Relaxed structures: BaMoF6

Films of BaMoF6 with (11-20) faces were cut to different thicknesses. Each has the bulk's composition, and bare surfaces. Indices refer to the conventional cell of the ordered crystal (R-3m). The in-plane lattice was held at the bulk's, and all atoms relaxed.

BaMoF6 (R-3m), spin-polarized, relaxed in r2SCAN:
{"group": "R-3m", "cell": {"a": 7.516, "c": 7.329}, "sites": [["Ba", "3a", 0, 0, 0], ["F", "18h", 0.0936, 0.5468, 0.3279], ["Mo", "3b", 0, 0, 0.5]]}

BaMoF6 (R-3m), spin-polarized, relaxed in PBEsol:
{"group": "R-3m", "cell": {"a": 7.489, "c": 7.279}, "sites": [["Ba", "3a", 0, 0, 0], ["F", "18h", 0.0935, 0.5467, 0.3288], ["Mo", "3b", 0, 0, 0.5]]}

BaMoF6 (R-3m), spin-polarized, relaxed in r2SCAN+D3(BJ)-ATM:
{"group": "R-3m", "cell": {"a": 7.496, "c": 7.305}, "sites": [["Ba", "3a", 0, 0, 0], ["F", "18h", 0.0931, 0.5466, 0.3283], ["Mo", "3b", 0, 0, 0.5]]}

The (11-20) surface of BaMoF6 (R-3m), 3.7 Å film, spin-polarized, relaxed in r2SCAN:
8
Lattice="4.9799 0.0071 0 -1.3928 6.3851 0 0 0 15.6943" pbc="T T F"
F 3.58 0.922 6.532
F 0.008 5.47 6.532
Mo 2.49 0.004 7.847
F 1.467 1.756 7.847
Ba -0.696 3.193 7.847
F 2.12 4.636 7.847
F 3.58 0.922 9.162
F 0.008 5.47 9.162

The (11-20) surface of BaMoF6 (R-3m), 3.7 Å film, spin-polarized, relaxed in PBEsol:
8
Lattice="4.9582 -0.0001 0 -1.3959 6.348 0 0 0 15.6943" pbc="T T F"
F 3.533 0.953 6.532
F 0.029 5.394 6.532
Mo 2.479 0 7.847
F 1.417 1.718 7.847
Ba -0.698 3.174 7.847
F 2.145 4.629 7.847
F 3.533 0.953 9.162
F 0.029 5.394 9.162

The (11-20) surface of BaMoF6 (R-3m), 3.7 Å film, spin-polarized, relaxed in r2SCAN+D3(BJ)-ATM:
8
Lattice="4.9659 0.0053 0 -1.3912 6.3648 0 0 0 15.6943" pbc="T T F"
F 3.58 0.91 6.531
F -0.005 5.46 6.531
Mo 2.483 0.003 7.847
F 1.475 1.762 7.847
Ba -0.696 3.182 7.847
F 2.1 4.608 7.847
F 3.58 0.91 9.163
F -0.005 5.46 9.163

The (11-20) surface of BaMoF6 (R-3m), 7.5 Å film, spin-polarized, relaxed in r2SCAN:
16
Lattice="4.9799 0.0071 0 -1.3928 6.3851 0 0 0 19.4389" pbc="T T F"
F 3.72 0.887 6.498
F -0.133 5.505 6.498
Mo 2.49 0.004 7.654
F 1.588 1.799 7.677
F 1.999 4.593 7.677
Ba -0.696 3.193 8.048
F 3.625 0.711 9.123
F -0.038 5.681 9.123
F 0.659 2.488 10.316
F 2.928 3.904 10.316
Ba 0 0 11.391
F 2.696 1.4 11.762
Mo 1.794 3.196 11.785
F 0.891 4.992 11.762
F 0.563 2.312 12.941
F 3.024 4.08 12.941

The (11-20) surface of BaMoF6 (R-3m), 7.5 Å film, spin-polarized, relaxed in PBEsol:
16
Lattice="4.9582 -0.0001 0 -1.3959 6.348 0 0 0 19.4389" pbc="T T F"
F 3.672 0.97 6.508
F -0.11 5.378 6.508
Mo 2.479 0 7.638
F 1.557 1.761 7.688
F 2.005 4.586 7.688
Ba -0.698 3.174 8.096
F 3.621 0.71 9.106
F -0.058 5.638 9.106
F 0.64 2.464 10.332
F 2.923 3.884 10.332
Ba 0 0 11.343
F 2.703 1.412 11.751
Mo 1.781 3.174 11.8
F 0.859 4.935 11.751
F 0.588 2.204 12.931
F 2.974 4.144 12.931

The (11-20) surface of BaMoF6 (R-3m), 7.5 Å film, spin-polarized, relaxed in r2SCAN+D3(BJ)-ATM:
16
Lattice="4.9659 0.0053 0 -1.3912 6.3648 0 0 0 19.4389" pbc="T T F"
F 3.717 0.88 6.502
F -0.142 5.491 6.502
Mo 2.483 0.003 7.658
F 1.588 1.8 7.68
F 1.987 4.57 7.68
Ba -0.696 3.182 8.047
F 3.618 0.707 9.127
F -0.043 5.663 9.127
F 0.652 2.481 10.312
F 2.923 3.889 10.312
Ba 0 0 11.392
F 2.682 1.387 11.758
Mo 1.787 3.185 11.78
F 0.892 4.983 11.758
F 0.554 2.308 12.937
F 3.021 4.062 12.937

The (11-20) surface of BaMoF6 (R-3m), 11.2 Å film, spin-polarized, relaxed in r2SCAN:
24
Lattice="4.9799 0.0071 0 -1.3928 6.3851 0 0 0 23.1834" pbc="T T F"
F 3.726 0.854 6.523
F -0.138 5.538 6.523
Mo 2.49 0.004 7.71
F 1.623 1.82 7.719
F 1.964 4.572 7.719
Ba -0.696 3.193 7.976
F 3.642 0.691 9.154
F -0.055 5.701 9.154
F 0.501 2.472 10.296
F 3.086 3.921 10.296
Ba 0 0 11.592
F 2.605 1.435 11.592
Mo 1.794 3.196 11.592
F 0.982 4.958 11.592
F 0.501 2.472 12.887
F 3.086 3.921 12.887
F 3.642 0.691 14.029
F -0.055 5.701 14.029
Ba -0.696 3.193 15.207
Mo 2.49 0.004 15.474
F 1.623 1.82 15.465
F 1.964 4.572 15.465
F 3.726 0.854 16.66
F -0.138 5.538 16.66

The (11-20) surface of BaMoF6 (R-3m), 11.2 Å film, spin-polarized, relaxed in PBEsol:
24
Lattice="4.9582 -0.0001 0 -1.3959 6.348 0 0 0 23.1834" pbc="T T F"
F 3.696 0.888 6.495
F -0.133 5.46 6.495
Mo 2.479 0 7.66
F 1.59 1.784 7.674
F 1.972 4.564 7.674
Ba -0.698 3.174 8.041
F 3.616 0.687 9.099
F -0.054 5.661 9.099
F 0.506 2.416 10.274
F 3.056 3.931 10.274
Ba 0 0 11.592
F 2.625 1.416 11.592
Mo 1.781 3.174 11.592
F 0.937 4.932 11.592
F 0.506 2.416 12.91
F 3.056 3.931 12.91
F 3.616 0.687 14.084
F -0.054 5.661 14.084
Ba -0.698 3.174 15.142
Mo 2.479 0 15.524
F 1.59 1.784 15.509
F 1.972 4.564 15.509
F 3.696 0.888 16.688
F -0.133 5.46 16.688

The (11-20) surface of BaMoF6 (R-3m), 11.2 Å film, spin-polarized, relaxed in r2SCAN+D3(BJ)-ATM:
24
Lattice="4.9659 0.0053 0 -1.3912 6.3648 0 0 0 23.1834" pbc="T T F"
F 3.721 0.847 6.532
F -0.147 5.523 6.532
Mo 2.483 0.003 7.721
F 1.623 1.821 7.729
F 1.952 4.549 7.729
Ba -0.696 3.182 7.98
F 3.636 0.687 9.164
F -0.061 5.683 9.164
F 0.496 2.463 10.296
F 3.079 3.907 10.296
Ba 0 0 11.592
F 2.595 1.424 11.592
Mo 1.787 3.185 11.592
F 0.979 4.946 11.592
F 0.496 2.463 12.888
F 3.079 3.907 12.888
F 3.636 0.687 14.019
F -0.061 5.683 14.019
Ba -0.696 3.182 15.204
Mo 2.483 0.003 15.463
F 1.623 1.821 15.454
F 1.952 4.549 15.454
F 3.721 0.847 16.651
F -0.147 5.523 16.651
